Relaxed crystal structures

Ni2CuSi (Fm-3m), relaxed in r2SCAN:
{"group": "Fm-3m", "cell": {"a": 5.558}, "sites": [["Ni", "8c", 0.25, 0.25, 0.25], ["Cu", "4b", 0.5, 0.5, 0.5], ["Si", "4a", 0, 0, 0]]}

Ni2CuSi (I4/mmm), relaxed in r2SCAN:
{"group": "I4/mmm", "cell": {"a": 3.64, "c": 6.476}, "sites": [["Ni", "4d", 0, 0.5, 0.25], ["Cu", "2b", 0, 0, 0.5], ["Si", "2a", 0, 0, 0]]}

Cu2NiSi (F-43m), relaxed in r2SCAN:
{"group": "F-43m", "cell": {"a": 5.63}, "sites": [["Ni", "4c", 0.25, 0.25, 0.25], ["Cu", "4d", 0.75, 0.75, 0.75], ["Cu", "4b", 0.5, 0.5, 0.5], ["Si", "4a", 0, 0, 0]]}

Ni2CuSi (P4/mmm), relaxed in r2SCAN:
{"group": "P4/mmm", "cell": {"a": 2.683, "c": 6.018}, "sites": [["Ni", "2g", 0, 0, 0.2753], ["Cu", "1c", 0.5, 0.5, 0], ["Si", "1d", 0.5, 0.5, 0.5]]}

Ni2GaSi (Fm-3m), relaxed in r2SCAN:
{"group": "Fm-3m", "cell": {"a": 5.666}, "sites": [["Ni", "8c", 0.25, 0.25, 0.25], ["Ga", "4b", 0.5, 0.5, 0.5], ["Si", "4a", 0, 0, 0]]}

Ti2MoSi (F-43m), relaxed in r2SCAN:
{"group": "F-43m", "cell": {"a": 6.204}, "sites": [["Mo", "4c", 0.25, 0.25, 0.25], ["Ti", "4d", 0.75, 0.75, 0.75], ["Ti", "4b", 0.5, 0.5, 0.5], ["Si", "4a", 0, 0, 0]]}

V2TcSi (F-43m), relaxed in PBEsol:
{"group": "F-43m", "cell": {"a": 5.898}, "sites": [["Tc", "4c", 0.25, 0.25, 0.25], ["V", "4d", 0.75, 0.75, 0.75], ["V", "4b", 0.5, 0.5, 0.5], ["Si", "4a", 0, 0, 0]]}

Ni2CuSi (I4/mmm), relaxed in PBEsol:
{"group": "I4/mmm", "cell": {"a": 3.614, "c": 6.541}, "sites": [["Ni", "4d", 0, 0.5, 0.25], ["Cu", "2b", 0, 0, 0.5], ["Si", "2a", 0, 0, 0]]}

Cu2NiSi (I-4m2), relaxed in r2SCAN:
{"group": "I-4m2", "cell": {"a": 3.605, "c": 6.852}, "sites": [["Ni", "2c", 0, 0.5, 0.25], ["Cu", "2d", 0, 0.5, 0.75], ["Cu", "2b", 0, 0, 0.5], ["Si", "2a", 0, 0, 0]]}

Cu2NiSi (P21/m), relaxed in r2SCAN:
{"group": "P2_1/m", "cell": {"a": 5.139, "b": 4.057, "c": 4.287, "beta": 90.9}, "sites": [["Si", "2e", 0.2765, 0.25, 0.3043], ["Cu", "2e", 0.7605, 0.25, 0.3316], ["Ni", "2e", 0.5013, 0.25, 0.8136], ["Cu", "2e", -0.0002, 0.25, 0.8276]]}

Cu2NiSi (P-3m1), relaxed in r2SCAN:
{"group": "P-3m1", "cell": {"a": 3.865, "c": 7.452}, "sites": [["Si", "1a", 0, 0, 0], ["Si", "1b", 0, 0, 0.5], ["Ni", "2d", "1/3", "2/3", 0.9218], ["Cu", "2d", "1/3", "2/3", 0.2505], ["Cu", "2d", "1/3", "2/3", 0.5909]]}

Cu2NiSi (P4/nmm), relaxed in r2SCAN:
{"group": "P4/nmm", "origin": 2, "cell": {"a": 3.636, "c": 6.779}, "sites": [["Ni", "2a", 0.75, 0.25, 0], ["Cu", "2b", 0.75, 0.25, 0.5], ["Si", "2c", 0.25, 0.25, 0.2263], ["Cu", "2c", 0.25, 0.25, 0.7518]]}

Cu2NiSi (Cmce), relaxed in r2SCAN:
{"group": "Cmce", "cell": {"a": 14.146, "b": 5.065, "c": 5.06}, "sites": [["Cu", "8d", 0.1215, 0, 0], ["Cu", "8f", 0, 0.1915, 0.3089], ["Ni", "8e", 0.25, 0.2498, 0.25], ["Si", "8d", 0.356, 0, 0]]}
